Relaxed structures: Sc6WO12

Hydrostatic pressure was applied to Sc6WO12. The atoms and the lattice relaxed at each pressure.

Sc6WO12 (R-3), relaxed in r2SCAN (VASP):
{"group": "R-3", "cell": {"a": 9.269, "c": 8.753}, "sites": [["O", "18f", 0.0244, 0.8074, 0.3946], ["O", "18f", 0.0248, 0.8397, 0.8797], ["Sc", "18f", 0.0332, 0.7834, 0.6393], ["W", "3a", 0, 0, 0]]}

Sc6WO12 (R-3), at 1.5 GPa, relaxed in r2SCAN (VASP):
{"group": "R-3", "cell": {"a": 9.243, "c": 8.732}, "sites": [["O", "18f", 0.0246, 0.8077, 0.3945], ["O", "18f", 0.0259, 0.84, 0.8797], ["Sc", "18f", 0.0336, 0.7834, 0.6393], ["W", "3a", 0, 0, 0]]}

Sc6WO12 (R-3), at 1.5 GPa, relaxed in PBEsol (VASP):
{"group": "R-3", "cell": {"a": 9.19, "c": 8.688}, "sites": [["O", "18f", 0.0249, 0.8082, 0.3945], ["O", "18f", 0.0261, 0.8394, 0.8789], ["Sc", "18f", 0.0336, 0.7827, 0.6383], ["W", "3a", 0, 0, 0]]}

Sc6WO12 (R-3), at 3 GPa, relaxed in r2SCAN (VASP):
{"group": "R-3", "cell": {"a": 9.217, "c": 8.711}, "sites": [["O", "18f", 0.0249, 0.808, 0.3945], ["O", "18f", 0.0269, 0.8403, 0.8797], ["Sc", "18f", 0.034, 0.7833, 0.6393], ["W", "3a", 0, 0, 0]]}

Sc6WO12 (R-3), at 3 GPa, relaxed in PBEsol (VASP):
{"group": "R-3", "cell": {"a": 9.164, "c": 8.667}, "sites": [["O", "18f", 0.0252, 0.8085, 0.3944], ["O", "18f", 0.0272, 0.8397, 0.8789], ["Sc", "18f", 0.034, 0.7826, 0.6383], ["W", "3a", 0, 0, 0]]}

Sc6WO12 (R-3), at 4.5 GPa, relaxed in r2SCAN (VASP):
{"group": "R-3", "cell": {"a": 9.193, "c": 8.69}, "sites": [["O", "18f", 0.0251, 0.8083, 0.3944], ["O", "18f", 0.0279, 0.8407, 0.8796], ["Sc", "18f", 0.0343, 0.7833, 0.6392], ["W", "3a", 0, 0, 0]]}

Sc6WO12 (R-3), at 4.5 GPa, relaxed in PBEsol (VASP):
{"group": "R-3", "cell": {"a": 9.139, "c": 8.646}, "sites": [["O", "18f", 0.0255, 0.8088, 0.3943], ["O", "18f", 0.0283, 0.8401, 0.8788], ["Sc", "18f", 0.0343, 0.7826, 0.6383], ["W", "3a", 0, 0, 0]]}
